Relaxed structures: P4mm BaTiO3(100) on R-3m KYS2(0001)

5 cells of BaTiO3(100) on 6 of KYS2(0001), with [010] along [11-20]; the film is strained by +3.6% and +1.3% in the plane and −1.3% along its normal. The learned potential PET-MAD placed the film on the substrate, for up to three pairs of terminations. DFT then relaxed up to 6 Å on each side of the interface, with the rest of the substrate held and the rest of the film rigid, and the same atoms of each slab alone.

The interface (25 Ba, 18 K, 75 O, 36 S, 25 Ti and 18 Y atoms), relaxed in r2SCAN+rVV10:
197
Lattice="-2.0133 3.4871 0 -18.1194 -10.4613 0 0 0 53.76" pbc="T T F"
K -16.133 -6.991 6.535
K -10.093 -3.504 6.535
K -4.053 -0.017 6.535
S -18.114 -8.132 8.411
S -14.102 -8.141 8.374
S -8.062 -4.654 8.374
S -12.075 -4.645 8.411
S -6.035 -1.158 8.411
S -2.022 -1.166 8.374
Y -16.128 -9.311 9.899
Y -14.078 -5.805 9.851
Y -10.088 -5.824 9.899
Y -8.038 -2.318 9.851
Y -4.048 -2.337 9.899
Y -1.998 1.169 9.851
S -16.091 -6.964 11.364
S -12.096 -6.982 11.366
S -10.052 -3.477 11.364
S -6.056 -3.495 11.366
S -4.012 0.01 11.364
S -0.016 -0.008 11.366
K -18.119 -8.136 13.496
K -14.093 -8.137 13.496
K -12.08 -4.649 13.496
K -8.053 -4.649 13.496
K -6.04 -1.162 13.496
K -2.013 -1.162 13.496
S -16.106 -9.299 15.646
S -14.093 -5.812 15.646
S -10.066 -5.812 15.646
S -8.053 -2.325 15.646
S -4.027 -2.325 15.646
S -2.013 1.162 15.646
Y -16.106 -6.974 17.132
Y -12.08 -6.974 17.132
Y -10.066 -3.487 17.132
Y -6.04 -3.487 17.132
Y -4.027 0 17.132
Y 0 0 17.132
S -18.119 -8.136 18.617
S -14.093 -8.137 18.617
S -12.08 -4.649 18.617
S -8.053 -4.649 18.617
S -6.04 -1.162 18.617
S -2.013 -1.162 18.617
K -16.106 -9.299 20.768
K -14.093 -5.812 20.768
K -10.066 -5.812 20.768
K -8.053 -2.325 20.768
K -4.027 -2.325 20.768
K -2.013 1.162 20.768
S -16.074 -6.956 22.806
S -12.117 -6.996 22.777
S -2.054 3.463 22.785
S -10.05 -3.476 22.872
S -5.97 -3.441 23.281
S -4.171 -0.084 23.29
Y -18.008 -8.073 24.204
Y -12.174 -4.704 24.276
Y -16.045 -4.615 24.427
Y -3.881 2.408 24.37
Y -8.155 -4.706 24.473
Y -6.252 -1.279 24.914
S -18.131 -5.819 25.707
S -12.239 -2.417 25.726
S -14.092 -5.813 25.813
S -1.864 1.246 25.764
S -8.307 -2.467 26.068
S -4.359 -2.498 26.788
K -17.889 -8.005 27.741
K -10.628 -3.815 27.722
K -3.561 0.277 27.853
Ti -6.661 0.678 29.232
O -9.593 -5.501 29.544
O -12.576 -4.811 29.516
O -6.198 -3.566 29.51
O -2.16 -1.213 29.546
O -5.469 -0.699 29.454
O -16.774 -9.641 29.559
O -13.286 -7.645 29.643
O -16.138 -6.881 29.584
Ti -13.7 -3.37 29.643
O -1.525 1.531 29.563
Ti -17.13 -5.367 29.71
O -8.974 -2.76 29.65
Ti -9.966 -1.239 29.718
Ti -2.611 3.059 29.759
Ba -10.779 -3.944 31.448
Ba -3.663 0.19 31.38
O -15.104 -8.692 31.548
Ba -17.951 -8.079 31.531
O -11.536 -6.626 31.492
Ba -14.361 -6.011 31.504
O -4.353 -2.466 31.488
Ba -7.129 -1.833 31.451
O -7.92 -4.531 31.561
O -0.54 -0.28 31.572
Ti -6.439 0.843 33.407
O -4.387 2.111 33.436
O -16.147 -6.946 33.502
O -18.839 -6.236 33.51
Ti -17.235 -5.412 33.541
O -12.557 -4.862 33.484
O -15.244 -4.155 33.507
Ti -13.613 -3.328 33.521
O -8.968 -2.786 33.502
O -11.669 -2.09 33.498
Ti -10.019 -1.263 33.521
O -5.322 -0.687 33.462
O -8.057 -0.006 33.482
O -1.679 1.414 33.498
Ti -2.788 2.921 33.518
O -15.142 -8.71 35.448
Ba -18.03 -8.134 35.444
O -11.518 -6.618 35.448
Ba -14.406 -6.042 35.444
O -7.894 -4.526 35.448
Ba -10.782 -3.95 35.444
O -4.27 -2.433 35.448
Ba -7.158 -1.857 35.444
O -0.646 -0.341 35.448
Ba -3.534 0.235 35.444
O -16.885 -9.737 37.408
O -13.261 -7.644 37.408
O -16.186 -6.956 37.409
O -9.637 -5.552 37.408
Ti -17.259 -5.434 37.406
O -12.562 -4.863 37.409
O -6.013 -3.46 37.408
Ti -13.635 -3.342 37.406
O -8.938 -2.771 37.409
O -2.389 -1.368 37.408
Ti -10.011 -1.25 37.406
O -5.314 -0.679 37.409
Ti -6.387 0.843 37.406
O -1.69 1.413 37.409
Ti -2.763 2.935 37.406
O -15.142 -8.71 39.373
Ba -18.03 -8.134 39.369
O -11.518 -6.618 39.373
Ba -14.406 -6.042 39.369
O -7.894 -4.526 39.373
Ba -10.782 -3.95 39.369
O -4.27 -2.433 39.373
Ba -7.158 -1.857 39.369
O -0.646 -0.341 39.373
Ba -3.534 0.235 39.369
O -16.885 -9.737 41.333
O -13.261 -7.644 41.333
O -16.186 -6.956 41.334
O -9.637 -5.552 41.333
Ti -17.259 -5.434 41.331
O -12.562 -4.863 41.334
O -6.013 -3.46 41.333
Ti -13.635 -3.342 41.331
O -8.938 -2.771 41.334
O -2.389 -1.368 41.333
Ti -10.011 -1.25 41.331
O -5.314 -0.679 41.334
Ti -6.387 0.843 41.331
O -1.69 1.413 41.334
Ti -2.763 2.935 41.331
O -15.135 -8.705 43.277
Ba -18.036 -8.135 43.265
O -11.511 -6.613 43.277
Ba -14.413 -6.043 43.265
O -7.887 -4.521 43.277
Ba -10.789 -3.95 43.265
O -4.263 -2.429 43.277
Ba -7.165 -1.858 43.265
O -0.639 -0.336 43.277
Ba -3.541 0.234 43.265
O -16.181 -6.983 45.265
O -18.907 -6.277 45.282
Ti -17.27 -5.4 45.289
O -12.557 -4.891 45.265
O -15.284 -4.185 45.282
Ti -13.646 -3.308 45.289
O -8.933 -2.799 45.265
O -11.66 -2.093 45.282
Ti -10.023 -1.216 45.289
O -5.309 -0.707 45.265
O -8.036 0 45.282
Ti -6.399 0.877 45.289
O -1.685 1.386 45.265
O -4.412 2.092 45.282
Ti -2.775 2.969 45.289
Ba -18.061 -8.149 47.091
Ba -14.437 -6.056 47.091
Ba -10.813 -3.964 47.091
Ba -7.189 -1.872 47.091
Ba -3.565 0.22 47.091
O -15.115 -8.695 47.156
O -11.491 -6.603 47.156
O -7.867 -4.511 47.156
O -4.243 -2.419 47.156
O -0.619 -0.326 47.156

The strained slab of P4mm BaTiO3(100) alone (25 Ba, 75 O and 25 Ti atoms), relaxed in r2SCAN+rVV10:
125
Lattice="-2.0133 3.4871 0 -18.1194 -10.4613 0 0 0 30.72" pbc="T T F"
O -16.869 -9.716 6.608
O -13.247 -7.624 6.608
O -16.2 -6.921 6.565
O -9.62 -5.531 6.608
O -12.577 -4.829 6.563
O -6.002 -3.441 6.609
O -8.951 -2.736 6.566
O -2.376 -1.348 6.608
O -5.332 -0.645 6.564
O -1.706 1.447 6.564
Ti -17.295 -5.45 6.695
Ti -13.672 -3.358 6.694
Ti -10.045 -1.265 6.695
Ti -6.426 0.825 6.694
Ti -2.801 2.918 6.694
Ba -18.061 -8.147 8.445
Ba -14.437 -6.055 8.446
Ba -10.813 -3.962 8.444
Ba -7.19 -1.871 8.449
Ba -3.567 0.222 8.446
O -15.176 -8.733 8.544
O -11.552 -6.641 8.543
O -7.928 -4.549 8.546
O -4.306 -2.457 8.543
O -0.681 -0.365 8.543
O -16.222 -6.986 10.504
O -18.924 -6.289 10.505
Ti -17.307 -5.469 10.522
O -12.598 -4.894 10.504
O -15.299 -4.196 10.505
Ti -13.682 -3.376 10.522
O -8.975 -2.802 10.505
O -11.676 -2.105 10.505
Ti -10.06 -1.284 10.522
O -5.35 -0.709 10.504
O -8.051 -0.012 10.506
Ti -6.434 0.809 10.523
O -1.727 1.383 10.504
O -4.428 2.08 10.505
Ti -2.811 2.901 10.522
O -15.181 -8.74 12.459
Ba -18.07 -8.164 12.455
O -11.557 -6.648 12.459
Ba -14.446 -6.072 12.455
O -7.934 -4.556 12.459
Ba -10.822 -3.98 12.455
O -4.31 -2.464 12.459
Ba -7.198 -1.888 12.455
O -0.686 -0.371 12.459
Ba -3.574 0.205 12.455
O -16.925 -9.767 14.419
O -13.301 -7.675 14.419
O -16.226 -6.986 14.42
O -9.677 -5.583 14.419
Ti -17.299 -5.464 14.417
O -12.602 -4.894 14.42
O -6.053 -3.49 14.419
Ti -13.675 -3.372 14.417
O -8.978 -2.801 14.42
O -2.429 -1.398 14.419
Ti -10.051 -1.28 14.417
O -5.354 -0.709 14.42
Ti -6.427 0.812 14.417
O -1.73 1.383 14.42
Ti -2.803 2.905 14.417
O -15.181 -8.74 16.384
Ba -18.07 -8.164 16.381
O -11.557 -6.648 16.384
Ba -14.446 -6.072 16.381
O -7.934 -4.556 16.384
Ba -10.822 -3.98 16.381
O -4.31 -2.464 16.384
Ba -7.198 -1.888 16.381
O -0.686 -0.371 16.384
Ba -3.574 0.205 16.381
O -16.925 -9.767 18.345
O -13.301 -7.675 18.345
O -16.226 -6.986 18.345
O -9.677 -5.583 18.345
Ti -17.299 -5.464 18.343
O -12.602 -4.894 18.345
O -6.053 -3.49 18.345
Ti -13.675 -3.372 18.343
O -8.978 -2.801 18.345
O -2.429 -1.398 18.345
Ti -10.051 -1.28 18.343
O -5.354 -0.709 18.345
Ti -6.427 0.812 18.343
O -1.73 1.383 18.345
Ti -2.803 2.905 18.343
O -15.174 -8.736 20.288
Ba -18.076 -8.165 20.276
O -11.551 -6.643 20.288
Ba -14.452 -6.073 20.276
O -7.927 -4.551 20.288
Ba -10.828 -3.981 20.276
O -4.303 -2.459 20.288
Ba -7.205 -1.888 20.276
O -0.679 -0.367 20.288
Ba -3.581 0.204 20.276
O -16.221 -7.014 22.277
O -18.947 -6.308 22.293
Ti -17.31 -5.43 22.3
O -12.597 -4.921 22.277
O -15.323 -4.215 22.293
Ti -13.686 -3.338 22.3
O -8.973 -2.829 22.277
O -11.7 -2.123 22.293
Ti -10.062 -1.246 22.3
O -5.349 -0.737 22.277
O -8.076 -0.031 22.293
Ti -6.438 0.846 22.3
O -1.725 1.355 22.277
O -4.452 2.061 22.293
Ti -2.815 2.939 22.3
Ba -18.1 -8.179 24.102
Ba -14.476 -6.087 24.102
Ba -10.853 -3.994 24.102
Ba -7.229 -1.902 24.102
Ba -3.605 0.19 24.102
O -15.155 -8.726 24.168
O -11.531 -6.633 24.168
O -7.907 -4.541 24.168
O -4.283 -2.449 24.168
O -0.659 -0.357 24.168

The interface (25 Ba, 18 K, 75 O, 36 S, 25 Ti and 18 Y atoms), relaxed in r2SCAN+rVV10:
197
Lattice="-2.0133 3.4871 0 -18.1194 -10.4613 0 0 0 56" pbc="T T F"
K -16.133 -6.991 7.458
K -10.093 -3.504 7.458
K -4.053 -0.017 7.458
S -18.114 -8.132 9.333
S -14.102 -8.141 9.296
S -8.062 -4.654 9.296
S -12.075 -4.645 9.333
S -6.035 -1.158 9.333
S -2.022 -1.166 9.296
Y -16.128 -9.311 10.821
Y -14.078 -5.805 10.773
Y -10.088 -5.824 10.821
Y -8.038 -2.318 10.773
Y -4.048 -2.337 10.821
Y -1.998 1.169 10.773
S -16.091 -6.964 12.287
S -12.096 -6.982 12.288
S -10.052 -3.477 12.287
S -6.056 -3.495 12.288
S -4.012 0.01 12.287
S -0.016 -0.008 12.288
K -18.119 -8.136 14.418
K -14.093 -8.137 14.418
K -12.08 -4.649 14.418
K -8.053 -4.649 14.418
K -6.04 -1.162 14.418
K -2.013 -1.162 14.418
S -16.106 -9.299 16.569
S -14.093 -5.812 16.569
S -10.066 -5.812 16.569
S -8.053 -2.325 16.569
S -4.027 -2.325 16.569
S -2.013 1.162 16.569
Y -16.106 -6.974 18.054
Y -12.08 -6.974 18.054
Y -10.066 -3.487 18.054
Y -6.04 -3.487 18.054
Y -4.027 0 18.054
Y 0 0 18.054
S -18.119 -8.136 19.54
S -14.093 -8.137 19.54
S -12.08 -4.649 19.54
S -8.053 -4.649 19.54
S -6.04 -1.162 19.54
S -2.013 -1.162 19.54
K -16.106 -9.299 21.691
K -14.093 -5.812 21.691
K -10.066 -5.812 21.691
K -8.053 -2.325 21.691
K -4.027 -2.325 21.691
K -2.013 1.162 21.691
S -6.054 -3.495 23.739
S -4.014 0.005 23.777
S -2.01 3.485 23.813
S -16.109 -6.979 23.869
S -12.051 -6.957 23.895
S -10.081 -3.495 23.857
Y -6.051 -1.17 25.194
Y -18.179 -8.177 25.329
Y -16.081 -4.639 25.327
Y -8.013 -4.626 25.288
Y -4.016 2.328 25.283
Y -12.072 -4.644 25.411
S -4.084 -2.358 26.678
S -7.965 -2.274 26.731
S -18.178 -5.855 26.797
S -2.058 1.134 26.796
S -14.071 -5.801 26.852
S -10.009 -5.775 26.881
K -16.126 -6.999 28.492
K -4.209 -0.105 28.473
K -9.83 -3.342 28.591
Ba -13.056 -7.527 30.92
O -15.815 -6.705 30.932
O -8.657 -2.599 30.905
O -4.908 -0.423 30.915
Ba -7.93 0.059 30.859
Ba -18.842 -6.23 30.963
O -12.168 -4.65 31.004
O -1.336 1.614 30.992
Ba -9.59 -5.527 31.104
Ba -2.15 -1.235 31.059
O -6.74 -1.531 32.733
O -14.882 -8.496 32.813
O -17.603 -7.802 32.806
Ti -15.952 -6.936 32.793
O -13.995 -5.718 32.818
O -7.624 -4.323 32.805
Ti -8.711 -2.746 32.796
O -4.009 -2.227 32.804
Ti -5.101 -0.666 32.773
O -11.274 -6.454 32.877
Ti -12.386 -4.832 32.858
O -10.345 -3.62 32.87
O -0.368 -0.149 32.864
O -3.088 0.575 32.851
Ti -1.455 1.465 32.858
Ba -13.123 -7.573 34.835
O -15.849 -6.748 34.815
Ba -18.72 -6.159 34.834
Ba -9.47 -5.467 34.849
O -12.22 -4.662 34.83
O -8.581 -2.558 34.81
Ba -2.249 -1.298 34.84
O -4.994 -0.485 34.799
Ba -7.862 0.108 34.807
O -1.33 1.63 34.834
O -14.879 -8.483 36.768
O -17.592 -7.777 36.768
Ti -15.952 -6.962 36.766
O -11.255 -6.391 36.768
O -13.968 -5.685 36.768
Ti -12.329 -4.869 36.766
O -7.631 -4.298 36.768
O -10.344 -3.593 36.768
Ti -8.705 -2.777 36.766
O -4.008 -2.206 36.768
O -6.72 -1.5 36.768
Ti -5.081 -0.685 36.766
O -0.384 -0.114 36.768
O -3.096 0.592 36.768
Ti -1.457 1.407 36.766
O -15.848 -6.75 38.732
Ba -18.736 -6.174 38.729
O -12.224 -4.658 38.732
Ba -15.113 -4.082 38.729
O -8.6 -2.566 38.732
Ba -11.489 -1.99 38.729
O -4.977 -0.474 38.732
Ba -7.865 0.102 38.729
O -1.353 1.619 38.732
Ba -4.241 2.195 38.729
O -14.879 -8.483 40.693
O -17.592 -7.777 40.693
Ti -15.952 -6.962 40.691
O -11.255 -6.391 40.693
O -13.968 -5.685 40.693
Ti -12.329 -4.869 40.691
O -7.631 -4.298 40.693
O -10.344 -3.593 40.693
Ti -8.705 -2.777 40.691
O -4.008 -2.206 40.693
O -6.72 -1.5 40.693
Ti -5.081 -0.685 40.691
O -0.384 -0.114 40.693
O -3.096 0.592 40.693
Ti -1.457 1.407 40.691
O -15.848 -6.75 42.658
Ba -18.736 -6.174 42.654
O -12.224 -4.658 42.658
Ba -15.113 -4.082 42.654
O -8.6 -2.566 42.658
Ba -11.489 -1.99 42.654
O -4.977 -0.474 42.658
Ba -7.865 0.102 42.654
O -1.353 1.619 42.658
Ba -4.241 2.195 42.654
O -14.873 -8.478 44.61
O -17.574 -7.783 44.608
Ti -15.96 -6.967 44.593
O -11.249 -6.386 44.61
O -13.95 -5.691 44.608
Ti -12.336 -4.875 44.593
O -7.625 -4.293 44.61
O -10.326 -3.598 44.608
Ti -8.712 -2.783 44.593
O -4.001 -2.201 44.61
O -6.702 -1.506 44.608
Ti -5.088 -0.691 44.593
O -0.377 -0.109 44.61
O -3.078 0.586 44.608
Ti -1.464 1.402 44.593
O -15.842 -6.746 46.567
O -12.218 -4.654 46.567
O -8.594 -2.561 46.567
O -4.97 -0.469 46.567
O -1.347 1.623 46.567
Ba -18.731 -6.166 46.666
Ba -15.107 -4.074 46.666
Ba -11.483 -1.982 46.666
Ba -7.859 0.11 46.666
Ba -4.236 2.203 46.666
Ti -15.95 -6.951 48.421
Ti -12.326 -4.859 48.421
Ti -8.702 -2.767 48.421
Ti -5.078 -0.674 48.421
Ti -1.454 1.418 48.421
O -17.536 -7.729 48.51
O -13.912 -5.637 48.51
O -10.288 -3.545 48.51
O -6.665 -1.453 48.51
O -3.041 0.64 48.51
O -14.856 -8.418 48.561
O -11.232 -6.325 48.561
O -7.608 -4.233 48.561
O -3.984 -2.141 48.561
O -0.36 -0.049 48.561

The strained slab of P4mm BaTiO3(100) alone (25 Ba, 75 O and 25 Ti atoms), relaxed in r2SCAN+rVV10:
125
Lattice="-2.0133 3.4871 0 -18.1194 -10.4613 0 0 0 30.72" pbc="T T F"
O -15.824 -6.742 6.548
O -12.2 -4.65 6.548
O -8.576 -2.557 6.548
O -4.952 -0.465 6.548
O -1.329 1.627 6.548
Ba -16.75 -9.67 6.617
Ba -13.126 -7.578 6.617
Ba -9.502 -5.486 6.617
Ba -5.879 -3.394 6.617
Ba -2.255 -1.301 6.617
O -14.874 -8.514 8.442
O -17.599 -7.804 8.428
Ti -15.963 -6.924 8.417
O -11.25 -6.422 8.442
O -13.975 -5.711 8.428
Ti -12.339 -4.832 8.417
O -7.626 -4.33 8.442
O -10.352 -3.619 8.428
Ti -8.716 -2.74 8.417
O -4.002 -2.237 8.442
O -6.728 -1.527 8.428
Ti -5.092 -0.647 8.417
O -0.379 -0.145 8.442
O -3.104 0.565 8.428
Ti -1.468 1.445 8.417
O -15.84 -6.749 10.425
Ba -18.735 -6.169 10.446
O -12.216 -4.657 10.425
Ba -15.111 -4.077 10.446
O -8.592 -2.565 10.425
Ba -11.488 -1.984 10.446
O -4.969 -0.472 10.425
Ba -7.864 0.108 10.446
O -1.345 1.62 10.425
Ba -4.24 2.2 10.446
O -14.875 -8.482 12.377
O -17.588 -7.776 12.376
Ti -15.948 -6.96 12.374
O -11.252 -6.389 12.377
O -13.964 -5.684 12.376
Ti -12.325 -4.868 12.374
O -7.628 -4.297 12.377
O -10.34 -3.591 12.376
Ti -8.701 -2.776 12.374
O -4.004 -2.205 12.377
O -6.716 -1.499 12.376
Ti -5.077 -0.684 12.374
O -0.38 -0.113 12.377
O -3.092 0.593 12.376
Ti -1.453 1.409 12.374
O -15.844 -6.749 14.341
Ba -18.733 -6.173 14.337
O -12.22 -4.657 14.341
Ba -15.109 -4.081 14.337
O -8.597 -2.565 14.341
Ba -11.485 -1.989 14.337
O -4.973 -0.472 14.341
Ba -7.861 0.104 14.337
O -1.349 1.62 14.341
Ba -4.237 2.196 14.337
O -14.875 -8.482 16.302
O -17.588 -7.776 16.301
Ti -15.948 -6.96 16.299
O -11.252 -6.389 16.302
O -13.964 -5.684 16.301
Ti -12.325 -4.868 16.299
O -7.628 -4.297 16.302
O -10.34 -3.591 16.301
Ti -8.701 -2.776 16.299
O -4.004 -2.205 16.302
O -6.716 -1.499 16.301
Ti -5.077 -0.684 16.299
O -0.38 -0.113 16.302
O -3.092 0.593 16.301
Ti -1.453 1.409 16.299
O -15.844 -6.749 18.266
Ba -18.733 -6.173 18.262
O -12.22 -4.657 18.266
Ba -15.109 -4.081 18.262
O -8.597 -2.565 18.266
Ba -11.485 -1.989 18.262
O -4.973 -0.472 18.266
Ba -7.861 0.104 18.262
O -1.349 1.62 18.266
Ba -4.237 2.196 18.262
O -14.869 -8.477 20.218
O -17.57 -7.782 20.217
Ti -15.956 -6.966 20.201
O -11.245 -6.384 20.218
O -13.946 -5.689 20.217
Ti -12.332 -4.874 20.201
O -7.621 -4.292 20.218
O -10.322 -3.597 20.217
Ti -8.708 -2.782 20.201
O -3.997 -2.2 20.218
O -6.698 -1.505 20.217
Ti -5.084 -0.689 20.201
O -0.373 -0.108 20.218
O -3.074 0.587 20.217
Ti -1.46 1.403 20.201
O -15.838 -6.745 22.176
O -12.214 -4.652 22.176
O -8.59 -2.56 22.176
O -4.966 -0.468 22.176
O -1.343 1.624 22.176
Ba -18.727 -6.165 22.275
Ba -15.103 -4.073 22.275
Ba -11.48 -1.981 22.275
Ba -7.856 0.112 22.275
Ba -4.232 2.204 22.275
Ti -15.946 -6.95 24.03
Ti -12.322 -4.858 24.03
Ti -8.698 -2.765 24.03
Ti -5.075 -0.673 24.03
Ti -1.451 1.419 24.03
O -17.532 -7.728 24.118
O -13.909 -5.636 24.118
O -10.285 -3.544 24.118
O -6.661 -1.451 24.118
O -3.037 0.641 24.118
O -14.852 -8.416 24.17
O -11.228 -6.324 24.17
O -7.604 -4.232 24.17
O -3.98 -2.14 24.17
O -0.356 -0.047 24.17
